Relaxed structures: P3121 BiPO4(10-10) on P42/mnm SnO2(110)

1 cell of BiPO4(10-10) on 2 of SnO2(110), with [0001] along [001]; the film is strained by −0.5% and −3.3% in the plane and +1.3% along its normal. The learned potential PET-MAD placed the film on the substrate, for up to three pairs of terminations. DFT then relaxed up to 6 Å on each side of the interface, with the rest of the substrate held and the rest of the film rigid, and the same atoms of each slab alone.

The interface (9 Bi, 84 O, 9 P and 24 Sn atoms), relaxed in r2SCAN+rVV10:
126
Lattice="6.4097 0 0 0 6.7203 0 0 0 53.76" pbc="T T F"
O 3.204 0 7.448
O 6.409 0 7.448
O 1.602 2.111 8.621
O 4.807 2.111 8.621
O 1.602 4.6 8.619
O 4.806 4.6 8.619
Sn 1.602 6.716 8.614
Sn 4.807 6.716 8.614
Sn 3.204 3.356 8.884
Sn 6.409 3.356 8.884
O 0.001 6.716 10.061
O 3.206 6.716 10.061
O -0.001 3.359 10.877
O 3.204 3.359 10.877
Sn 0 6.718 12.107
Sn 3.205 6.718 12.107
O 1.603 1.313 12.154
O 4.807 1.313 12.154
Sn 1.602 3.358 12.197
Sn 4.807 3.358 12.197
O 1.602 5.403 12.155
O 4.807 5.403 12.155
O 0 3.36 13.453
O 3.205 3.36 13.453
O 0 0 14.201
O 3.205 0 14.201
Sn 1.602 0 15.508
Sn 4.807 0 15.508
O 1.602 2.054 15.508
O 4.807 2.054 15.508
Sn 0 3.36 15.508
Sn 3.205 3.36 15.508
O 1.602 4.666 15.508
O 4.807 4.666 15.508
O 0 0 16.814
O 3.205 0 16.814
O 0 3.36 17.561
O 3.205 3.36 17.561
Sn 0 0 18.868
Sn 3.205 0 18.868
O 1.602 1.306 18.868
O 4.807 1.306 18.868
Sn 1.602 3.36 18.868
Sn 4.807 3.36 18.868
O 1.602 5.414 18.868
O 4.807 5.414 18.868
O 0 3.36 20.174
O 3.205 3.36 20.174
O 0 0 20.922
O 3.205 0 20.922
Sn 4.802 0.002 22.226
O 1.594 2.054 22.235
O 4.815 2.052 22.215
Sn 3.207 3.358 22.215
Sn 6.406 3.365 22.245
O 1.601 4.665 22.227
O 4.808 4.671 22.213
Sn 1.606 6.719 22.207
O 3.189 0.006 23.539
O 0.013 6.705 23.508
O 3.22 3.351 24.238
O 6.399 3.388 24.32
O 4.827 1.3 25.476
Sn 1.645 3.386 25.541
Sn 6.394 6.681 25.529
Sn 3.212 0.018 25.603
O 1.608 5.445 25.648
O 4.795 5.393 25.559
O 1.57 1.282 25.721
Sn 4.764 3.34 25.667
O 0.064 3.304 26.944
O 3.15 3.312 26.878
O 6.137 0.026 27.602
O 3.518 0.154 27.662
P 4.825 0.271 28.448
Bi 0.759 2.127 28.537
O 5.078 1.714 28.976
O 4.86 6.028 29.608
O 0.287 3.647 29.999
O 2.141 5.337 30.458
Bi 4.224 4.586 31.039
P 1.089 4.42 31.079
O 6.396 5.164 31.852
O 1.845 3.431 31.994
O 4.058 6.243 32.455
O 4.261 3.49 33.329
O 2.343 1.135 33.369
P 3.194 6.625 33.676
Bi 6.38 6.535 33.915
O 6.313 2.191 34.073
O 2.163 5.553 34.067
Bi 2.091 3.175 34.225
P 5.285 3.268 34.456
O 6.143 4.501 34.742
O 4.206 0.124 34.811
O 4.447 2.899 35.682
O 0.223 0.11 36.141
O 2.064 1.856 36.389
P 1.032 0.974 37.12
Bi 4.234 1.219 37.12
O 6.401 1.848 37.847
O 1.844 0.107 38.092
O 4.025 2.902 38.548
O 4.27 0.12 39.422
O 2.33 4.499 39.497
P 3.19 3.268 39.778
Bi 6.38 3.175 40.013
O 2.163 2.193 40.165
O 6.313 5.551 40.171
Bi 2.091 6.535 40.322
P 5.285 6.628 40.554
O 6.15 1.136 40.847
O 4.235 3.457 40.892
O 4.449 6.243 41.776
O 0.193 3.537 42.267
O 2.094 5.215 42.321
Bi 4.068 4.44 43.144
P 1.125 4.331 43.169
O 0.131 5.261 43.997
O 2.188 0.851 44.094
O 2.067 3.573 44.093
O 3.975 5.906 44.745
Bi 0.313 0.395 45.084
P 3.115 0.357 45.3
O 4.06 1.338 45.924
O 1.978 6.526 46.33

The strained slab of P3121 BiPO4(10-10) alone (9 Bi, 36 O and 9 P atoms), relaxed in r2SCAN+rVV10:
54
Lattice="6.4097 0 0 0 6.7203 0 0 0 30.72" pbc="T T F"
O 0.057 1.017 6.628
O 4.62 6.328 7.545
O 0.853 3.47 7.601
P 5.344 0.953 7.709
O 4.337 2.089 7.696
Bi 1.698 1.355 8.001
O 2.009 5.581 8.444
Bi 4.262 4.559 8.749
P 1.15 4.362 8.798
O 6.217 1.017 9.044
O 6.31 4.809 9.568
O 1.995 3.442 9.747
O 4.105 6.166 10.263
O 2.373 1.116 11.046
O 4.252 3.48 11.092
P 3.21 6.6 11.425
Bi 6.376 6.535 11.674
O 6.308 2.191 11.832
O 2.158 5.553 11.826
Bi 2.087 3.174 11.983
P 5.281 3.268 12.215
O 6.138 4.501 12.501
O 4.202 0.123 12.569
O 4.442 2.899 13.441
O 0.219 0.11 13.9
O 2.059 1.856 14.147
P 1.027 0.973 14.878
Bi 4.23 1.219 14.879
O 6.396 1.848 15.605
O 1.839 0.107 15.851
O 4.02 2.902 16.306
O 4.265 0.12 17.181
O 2.325 4.499 17.256
P 3.185 3.268 17.536
Bi 6.376 3.174 17.772
O 2.158 2.193 17.924
O 6.308 5.551 17.93
Bi 2.087 6.535 18.081
P 5.281 6.628 18.312
O 6.145 1.136 18.605
O 4.23 3.457 18.651
O 4.445 6.242 19.535
O 0.189 3.537 20.026
O 2.09 5.215 20.079
P 1.12 4.331 20.928
Bi 4.064 4.44 20.903
O 0.126 5.261 21.756
O 2.184 0.851 21.853
O 2.063 3.573 21.852
O 3.97 5.906 22.504
Bi 0.308 0.395 22.843
P 3.111 0.357 23.059
O 4.056 1.338 23.683
O 1.973 6.526 24.089
